Relaxed structures: amorphous Zr45La44Al11 oxide

A learned potential made each cell by melting and quenching, and DFT then relaxed it at 0 K.

A cell of the glass, with its volume free (Al4La16O62Zr16), relaxed in r2SCAN+rVV10:
98
Lattice="11.2446 0 0 0 11.2446 0 0 0 11.2446" pbc="T T T"
O 9.712 9.318 0.105
O 9.039 3.655 0.228
O 6.532 4.227 0.177
O 6.439 8.678 0.7
Zr 10.928 3.864 0.831
La 2.368 2.145 0.881
O 4.482 7.035 0.893
La 8.121 10.712 0.932
O 10.429 5.918 0.977
Zr 2.757 5.877 1.147
Al 5.884 1.368 1.35
Al 7.722 3.605 1.335
La 1.518 9.451 1.458
O 0.114 2.045 1.622
O 4.588 2.443 1.682
La 8.368 7.227 1.769
O 7.341 2.067 2.043
O 1.387 4.593 1.961
Al 5.376 8.078 2.043
O 2.695 0.234 2.218
O 1.729 7.32 2.356
O 5.908 11.18 2.371
O 10.537 8.178 2.461
O 9.642 0.185 2.61
O 7.725 4.819 2.573
O 4.105 9.062 2.758
Zr 0.007 6.238 2.919
O 3.611 5.708 3.149
O 10.471 4.09 3.213
La 5.356 4.407 3.267
O 6.39 7.301 3.256
O 8.114 9.371 3.287
Zr 4.134 10.982 3.432
Zr 10.589 1.893 3.514
Zr 10.185 9.731 3.735
O 0.959 9.899 3.739
O 9.355 6.49 4.06
La 7.459 0.686 4.194
O 8.8 2.496 4.375
Zr 8.682 4.546 4.52
La 2.843 7.766 4.517
O 1.011 1.943 4.565
O 0.867 6.203 4.751
O 5.26 0.973 4.935
Zr 7.366 8.242 5.004
O 10.172 0.246 5.07
La 1.805 4.055 5.103
O 3.466 10.125 5.148
O 4.101 3.703 5.185
O 6.756 4.655 5.21
O 9.641 8.956 5.574
O 5.502 8.114 5.805
O 7.304 10.183 5.891
La 1.405 11.06 5.967
O 9.828 4.59 6.199
O 1.29 8.566 6.324
Zr 4.625 2.283 6.534
La 10.514 6.879 6.471
O 3.193 6.578 6.637
O 7.948 7.143 6.62
O 3.103 1.218 6.797
Zr 9.291 10.718 6.754
La 5.491 5.846 6.887
La 5.051 10.253 6.964
O 8.701 1.357 7.246
O 1.153 3.741 7.279
O 11.012 10.95 7.801
La 10.292 3.175 7.941
Zr 2.299 7.892 7.9
O 5.82 1.179 7.976
O 4.438 3.814 7.992
O 2.893 9.897 8.323
O 0.844 6.606 8.419
O 8.372 10.34 8.588
La 7.815 8.04 8.826
O 6.578 5.938 8.947
O 10.266 8.348 8.937
Zr 7.638 1.076 9.005
O 7.739 3.103 9.019
La 2.281 4.768 9.026
O 5.771 9.105 8.953
O 9.844 5.243 9.095
O 3.697 7.04 9.251
Zr 10.433 10.365 9.757
Al 2.711 10.801 9.859
La 5.053 2.896 10.036
Zr 7.91 4.885 9.988
O 3.273 1.196 10.183
Zr 10.74 6.756 10.18
O 9.268 0.692 10.334
O 0.65 3.575 10.38
Zr 4.72 8.272 10.442
O 1.046 10.655 10.514
O 8.562 6.765 10.678
O 6.432 1.021 10.923
O 1.418 6.665 10.978
O 3.432 9.635 11.019
O 3.364 4.301 11.128

A cell of the glass, with its volume free (Al4La16O64Zr17), relaxed in r2SCAN+rVV10:
101
Lattice="11.4131 0 0 0 11.4131 0 0 0 11.4131" pbc="T T T"
O 8.892 7.199 0.094
La 1.365 0.306 0.192
La 10.127 9.438 0.271
La 9.046 1.77 0.427
O 0.01 2.412 0.387
O 0.275 7.331 0.692
La 4.982 10.444 1.006
Zr 3.985 6.965 1.172
O 5.916 7.695 1.316
O 7.845 9.544 1.293
La 5.478 3.243 1.496
Zr 9.986 6.148 1.539
La 1.228 3.651 1.918
O 0.688 10.184 1.94
O 9.726 11.406 2.086
O 8.175 5.492 2.239
O 2.414 6.185 2.177
O 5.405 0.784 2.29
O 1.52 1.257 2.438
O 7.778 2.399 2.407
O 5.101 5.465 2.37
O 3.667 8.779 2.388
O 3.48 3.259 2.454
O 9.974 8.093 2.51
La 1.014 8.143 2.809
O 10.905 5 2.885
Zr 6.673 6.539 3.184
Zr 8.662 9.63 3.161
Zr 11.324 0.295 3.32
Al 6.794 1.223 3.314
La 3.352 1.374 3.972
La 8.983 3.924 4.027
O 7.478 8.242 3.972
O 7.579 11.253 4.047
O 5.715 2.434 4.108
La 3.369 5.225 4.15
O 10.591 2.048 4.184
Al 3.927 8.693 4.155
O 4.967 7.293 4.479
O 10.453 10.187 4.458
O 1.939 3.298 4.629
O 2.287 8.315 4.737
O 7.267 5.479 4.802
O 4.232 10.31 4.836
O 1.246 0.548 5.199
O 7.861 2.365 5.811
Zr 0.506 2.563 5.832
O 4.605 4.338 5.893
O 10.68 4.38 5.926
La 8.957 0.052 6.022
Zr 5.834 2.776 6.083
La 1.165 9.704 6.23
La 6.898 7.379 6.336
O 4.387 1.38 6.37
O 2.365 5.751 6.43
O 8.43 9.182 6.607
Zr 4.623 10.709 6.8
O 11.341 7.576 6.891
O 10.532 1.589 7.028
Al 3.825 5.174 7.212
Zr 0.462 5.532 7.157
O 5.697 9.153 7.388
O 1.082 3.55 7.686
O 3.05 9.932 7.684
O 10.78 10.278 7.669
La 8.84 3.338 7.768
O 6.417 3.621 7.852
O 5.064 6.271 7.86
O 8.671 6.65 7.901
Zr 9.745 8.444 7.918
O 8.51 0.521 8.309
O 5.502 0.3 8.457
O 3.757 4.202 8.684
O 10.656 4.944 8.763
Zr 10.711 0.55 8.854
La 4.306 8.154 9.025
O 2.037 6.396 9.143
La 3.933 1.809 9.343
O 1.081 1.445 9.422
Zr 7.14 10.976 9.431
Zr 5.951 4.81 9.458
O 9.936 2.404 9.568
O 10.625 7.604 9.624
O 8.399 9.279 9.713
Zr 0.239 3.425 9.914
O 7.933 4.34 9.851
Zr 9.148 5.969 9.862
O 6.781 6.679 9.943
Al 2.951 5.114 9.97
O 0.841 9.735 10.297
Zr 1.125 7.808 10.397
O 5.757 9.493 10.374
O 5.326 3.235 10.599
O 10.212 0.066 10.724
O 4.324 5.83 10.808
O 1.967 4.048 10.9
O 7.122 0.584 11.057
O 3.633 0.493 11.187
O 3.075 8.17 11.162
Zr 7.152 8.192 11.185
O 10.354 4.926 11.331

A cell of the glass, with its volume free (Al4La16O62Zr16), relaxed in r2SCAN+rVV10:
98
Lattice="11.1971 0 0 0 11.1971 0 0 0 11.1971" pbc="T T T"
La 4.042 10.652 0.14
O 8.306 8.176 0.316
O 1.723 4.241 0.478
O 5.269 8.368 0.58
O 3.449 1.732 0.679
O 9.71 3.578 0.815
O 7.892 5.565 0.938
O 5.853 3.383 1.161
La 0.925 8.524 1.283
La 7.935 10.629 1.468
La 3.783 5.272 1.617
O 2.244 10.525 1.591
Zr 1.531 1.244 1.778
Zr 0.067 4.694 1.81
Zr 7.844 3.681 1.881
O 7.929 1.701 2.2
O 9.85 9.292 2.266
O 11.031 6.641 2.441
O 4.974 10.58 2.475
Zr 5.085 8.319 2.642
O 0.706 2.929 2.735
La 8.775 7.312 2.74
O 3.129 7.931 2.719
O 0.023 0.298 2.829
La 5.183 1.806 2.868
O 5.481 6.337 2.991
O 7.083 8.962 3.017
O 1.786 5.156 3.139
O 9.521 4.413 3.168
O 2.874 1.572 3.566
O 4.207 3.978 3.656
O 0.911 9.141 3.711
O 7.069 3.86 3.839
Al 10.496 10.012 3.819
La 9.918 1.828 3.914
La 2.867 10.248 4.022
O 8.632 10.909 4.078
Zr 2.23 3.524 4.235
O 7.629 6.454 4.73
La 1.083 7.035 4.682
O 4.977 9.022 4.712
Zr 6.834 10.198 4.722
Zr 5.745 5.154 4.76
O 5.844 0.714 5.028
Zr 8.814 4.826 5.073
O 9.976 8.696 5.105
O 0.737 2.57 5.329
O 10.83 11.19 5.427
O 10.448 5.784 5.72
O 9.403 3.048 5.889
O 2.254 5.013 5.851
O 5.189 6.655 6.115
O 2.605 8.431 6.139
O 2.705 0.055 6.231
O 4.9 3.819 6.233
Al 4.367 8.218 6.191
O 7.524 9.445 6.45
Zr 0.979 1.008 6.604
O 7.396 4.752 6.614
Zr 9.726 9.837 6.736
La 4.508 1.502 6.935
La 0.253 4.16 7.136
O 2.545 2.743 7.244
La 7.382 7.004 7.319
O 4.666 9.484 7.44
Zr 3.556 4.659 7.469
O 8.897 0.286 7.722
La 8.078 2.687 7.736
O 0.529 10.288 7.739
Zr 2.665 9.839 7.924
O 3.648 6.536 8.232
O 0.281 1.87 8.255
O 9.124 8.661 8.438
O 6.233 1.401 8.496
O 9.768 4.011 8.685
La 6.9 10.372 8.707
O 3.172 0.385 8.894
O 1.735 4.779 8.927
O 4.424 3.395 9.152
O 6.074 7.95 9.256
O 8.004 6.135 9.459
La 10.639 0.2 9.683
La 2.251 2.49 9.807
O 2.951 9.079 9.789
Zr 4.053 7.379 9.91
O 7.604 3.266 10.172
Al 9.327 8.809 10.218
Zr 5.803 2.5 10.437
Zr 9.185 4.742 10.387
O 8.58 10.479 10.392
Al 1.386 5.515 10.476
O 10.977 9.184 10.578
O 5.073 5.85 10.9
Zr 6.826 6.898 10.92
O 10.907 5.772 10.959
O 6.081 0.587 11.078
O 2.435 6.761 11.121
O 0.688 1.354 11.182

A cell of the glass, with its volume free (Al4La16O64Zr17), relaxed in r2SCAN+rVV10:
101
Lattice="11.2665 0 0 0 11.2665 0 0 0 11.2665" pbc="T T T"
O 5.107 2.727 0.421
O 7.186 10.244 0.629
Zr 1.021 10.127 0.662
Zr 1.482 6.231 0.78
O 10.21 9.279 0.753
Zr 1.212 2.633 0.945
O 10.532 3.592 1.033
O 7.845 1.783 1.128
O 0.12 0.773 1.321
La 7.151 4.015 1.352
O 2.589 4.061 1.687
Zr 8.351 8.923 1.737
La 4.706 7.191 1.918
O 4.973 0.658 2.27
Zr 4.205 2.72 2.34
O 9.063 10.991 2.415
O 2.404 1.651 2.501
Al 10.383 4.477 2.525
O 5.086 4.819 2.537
O 2.453 6.94 2.459
O 7.095 7.457 2.498
O 1.624 9.815 2.52
O 0.163 5.861 2.582
Zr 7.102 0.851 2.717
O 8.759 4.826 3.018
Zr 10.529 1.26 3.139
O 6.332 2.687 3.324
O 9.376 8.319 3.421
O 11.189 3.187 3.476
La 0.461 8.153 3.702
O 6.908 10.309 3.804
La 2.981 11.102 3.905
La 1.935 4.741 3.989
O 8.688 1.533 4.128
Zr 8.279 6.594 4.117
O 4.391 8.735 4.101
O 3.805 3.294 4.317
Al 5.203 4.514 4.351
O 0.005 0.124 4.499
O 6.766 5.342 4.71
La 9.063 10.374 4.826
O 4.077 5.836 5.09
O 1.384 6.668 5.195
Zr 5.911 9.26 5.307
La 7.954 3.375 5.439
O 2.062 9.39 5.358
O 7.307 7.791 5.512
O 9.551 6.125 5.632
Zr 3.162 7.679 5.697
O 10.467 8.889 5.885
O 3.062 1.192 6.043
O 5.617 3.601 5.981
O 1.755 3.886 6.267
O 5.177 10.863 6.336
Zr 3.722 3.083 6.658
O 4.836 8.186 6.736
O 7.686 10.089 6.712
La 5.764 6.021 6.96
La 0.67 10.232 7.046
O 7.612 1.854 7.124
La 0.343 6.24 7.217
Al 3.872 0.281 7.298
La 8.826 8.037 7.357
Al 0.921 2.942 7.527
O 2.456 7.345 7.611
O 0.383 1.266 7.661
Zr 6.712 0.191 7.797
O 7.516 4.939 7.999
O 4.903 1.508 8.101
O 11.103 4.134 8.233
O 4.488 4.406 8.159
O 2.688 10.763 8.31
O 2.423 2.666 8.451
O 11.2 8.345 8.466
O 6.793 7.467 8.801
La 6.657 3.093 9.002
O 9.603 6.419 9.023
O 5.544 10.209 9.144
Zr 1.51 0.985 9.498
O 8.771 9.462 9.481
La 3.273 8.482 9.629
O 7.309 0.897 9.652
Zr 7.751 5.976 9.857
O 0.196 10.773 10.044
Zr 10.596 4.303 10.235
Zr 6.803 9.015 10.188
O 0.029 2.238 10.304
La 3.644 4.195 10.312
Zr 10.372 8.057 10.292
O 8.564 4.097 10.451
O 6.119 5.113 10.681
O 1.347 4.449 10.853
La 9.267 0.398 10.958
O 2.643 1.87 10.979
O 3.254 6.425 11.043
O 2.777 10.501 11.013
La 4.871 0.375 11.15
O 1.186 8.188 11.132
O 10.81 6.205 11.18
O 8.202 7.577 11.24
O 5.11 8.499 11.217

A cell of the glass, with its volume free (Al4La16O62Zr16), relaxed in r2SCAN+rVV10:
98
Lattice="11.3 0 0 0 11.3 0 0 0 11.3" pbc="T T T"
La 3.297 7.751 0.123
O 6.785 4.353 0.221
O 4.154 2.797 0.834
O 9.936 6.273 0.75
Zr 5.355 0.909 0.946
O 3.564 5.56 0.91
O 0.118 10.24 0.892
Al 2.601 1.921 1.138
O 7.512 6.791 1.146
Zr 7.934 2.948 1.176
La 11.005 4.236 1.348
Zr 6.447 8.519 1.534
O 9.601 1.753 1.768
O 6.077 10.55 1.764
O 3.539 0.674 2.035
O 2.28 8.619 2.034
O 1.824 3.17 2.103
Al 9.03 7.239 2.129
O 8.352 8.989 2.05
O 6.542 2.012 2.429
O 8.813 4.287 2.364
Zr 3.587 4.379 2.563
O 10.671 7.96 2.621
Zr 0.581 9.655 2.7
O 5.226 7.737 2.867
O 5.547 4.401 3.209
La 7.922 11.24 3.243
O 10.177 10.622 3.531
O 1.508 0.043 3.681
O 8.48 6.759 3.766
Al 5.76 2.681 3.94
O 2.804 5.671 3.856
Zr 3.521 0.711 4.112
La 10.996 1.53 4.118
O 3.932 2.765 4.123
O 11.136 3.991 4.052
La 3.179 8.063 4.136
La 6.239 6.242 4.507
O 5.561 0.841 4.573
O 8.775 1.828 4.749
La 9.057 4.583 4.698
La 9.675 8.6 4.847
O 0.942 8.976 4.783
O 7.651 9.853 5.034
O 3.602 10.213 5.131
O 6.566 3.203 5.482
La 1.092 5.346 5.515
O 4.939 7.658 5.694
O 2.43 1.255 5.858
O 10.38 6.415 5.914
Zr 1.469 10.663 5.895
O 10.967 0.12 6.11
Al 7.793 2.086 6.166
La 5.753 10.102 6.318
O 7.906 5.934 6.44
La 4.167 2.93 6.739
O 2.369 7.439 6.674
O 5.336 5.173 6.793
O 2.782 4.844 6.968
O 7.348 0.779 7.22
O 8.632 3.278 7.191
Zr 4.145 6.689 7.391
O 0.275 3.925 7.501
O 8.015 8.401 7.499
O 10.659 8.692 7.464
Zr 9.447 6.919 7.707
O 4.642 0.71 7.789
Zr 7.085 4.663 7.773
O 1.813 10.191 7.823
La 9.336 10.74 7.859
Zr 1.199 8.195 8.152
O 5.024 8.325 8.222
O 6.013 3.043 8.593
O 0.194 6.467 8.62
Zr 10.139 3.451 8.845
Zr 1.698 4.687 8.806
O 8.92 5.187 8.838
O 10.135 1.497 8.949
O 3.035 3.109 9.003
Zr 6.206 0.961 9.083
O 6.941 10.352 9.097
La 2.67 0.693 9.158
Zr 6.768 8.352 9.231
O 6.469 5.958 9.311
O 3.204 6.137 9.302
O 8.628 7.526 9.889
O 9.846 10.245 9.982
O 1.544 8.495 10.109
O 0.437 3.962 10.211
O 4.619 0.457 10.424
La 4.758 4.367 10.44
Zr 8.208 5.662 10.867
O 9.258 3.675 10.952
O 5.609 8.367 11.014
La 10.622 8.42 11.022
O 6.978 1.517 11.051
La 10.573 0.767 11.162
O 1.634 1.269 11.165

A cell of the glass, with its volume free (Al4La16O62Zr16), relaxed in r2SCAN+rVV10:
98
Lattice="11.1353 0 0 0 11.1353 0 0 0 11.1353" pbc="T T T"
O 3.208 5.213 0.051
Zr 2.12 6.902 0.068
La 2.089 1.99 0.229
O 1.083 8.819 0.255
O 0.25 5.958 0.398
O 7.267 8.996 0.468
O 10.784 2.838 0.638
Zr 5.888 7.534 0.663
La 5.721 1.93 1.023
O 7.813 0.545 1.136
O 6.059 5.53 1.1
O 8.666 4.692 1.203
La 9.823 7.871 1.216
La 3.174 9.726 1.481
O 3.465 2.715 1.947
Zr 10.763 4.473 1.859
La 9.866 1.16 2.108
O 2.353 7.145 2.169
O 7.724 7.231 2.178
O 9.909 9.965 2.153
O 4.958 0.016 2.258
O 5.12 8.362 2.312
O 1.226 0.533 2.451
La 3.942 4.926 2.478
O 6.147 3.534 2.731
Zr 7.364 5.301 2.772
La 7.289 9.779 2.803
O 1.45 4.688 2.882
O 10.205 5.827 3.28
O 10.493 3.094 3.372
O 10.857 8.2 3.67
Zr 0.414 10.097 3.687
La 1.996 2.389 3.84
Zr 1.058 6.62 3.804
O 2.375 9.483 3.839
Al 4.968 0.219 3.978
O 5.852 6.122 4.15
O 6.635 0.734 4.315
O 10.182 0.37 4.353
O 7.727 4.485 4.621
La 4.29 7.915 4.591
O 3.945 3.854 4.744
O 8.129 8.979 4.728
O 3.797 1.198 4.763
O 2.746 6.124 4.841
O 5.002 9.985 5.04
La 6.028 2.82 5.085
La 9.872 4.395 5.314
Zr 9.713 8.255 5.715
O 1.048 1.544 5.848
O 0.378 6.9 5.795
O 0.427 9.751 5.856
Al 3.489 5.003 5.993
Zr 6.751 6.03 6.022
O 8.716 6.509 6.069
La 2.815 10.752 6.3
Zr 10.229 0.515 6.369
O 6.192 7.934 6.524
O 8.67 1.905 6.578
La 6.856 10.297 6.577
O 3.008 8.353 6.742
O 4.753 5.833 6.906
O 9.183 10.019 6.857
O 11.113 4.124 7.155
O 6.968 4.268 7.154
O 2.806 4.134 7.344
Zr 1.168 8.103 7.491
Zr 1.406 2.667 7.578
O 5.927 1.571 7.697
O 10.206 7.761 7.903
O 4.671 10.209 7.921
O 2.848 1.273 7.972
O 10.986 1.299 8.123
Zr 7.524 2.622 8.203
La 4.777 7.963 8.391
O 1.126 9.711 8.637
O 7.446 9.178 8.851
La 10.851 5.444 9.034
O 1.75 6.85 9.061
Al 8.961 8.259 9.062
Zr 4.366 0.647 9.182
La 4.399 4.5 9.255
O 8.51 1.152 9.429
O 0.943 3.235 9.529
O 9.089 3.853 9.452
Zr 10.309 2.063 9.844
O 6.108 6.366 9.827
O 6.547 3.517 9.976
O 8.879 6.713 10.017
O 4.138 2.466 10.233
O 9.749 9.375 10.222
Al 0.348 9.949 10.203
O 5.971 0.235 10.356
Zr 7.77 10.612 10.442
Zr 7.638 5.094 10.555
O 3.143 0.025 10.724
O 0.056 0.471 10.787
O 4.022 8.006 10.933
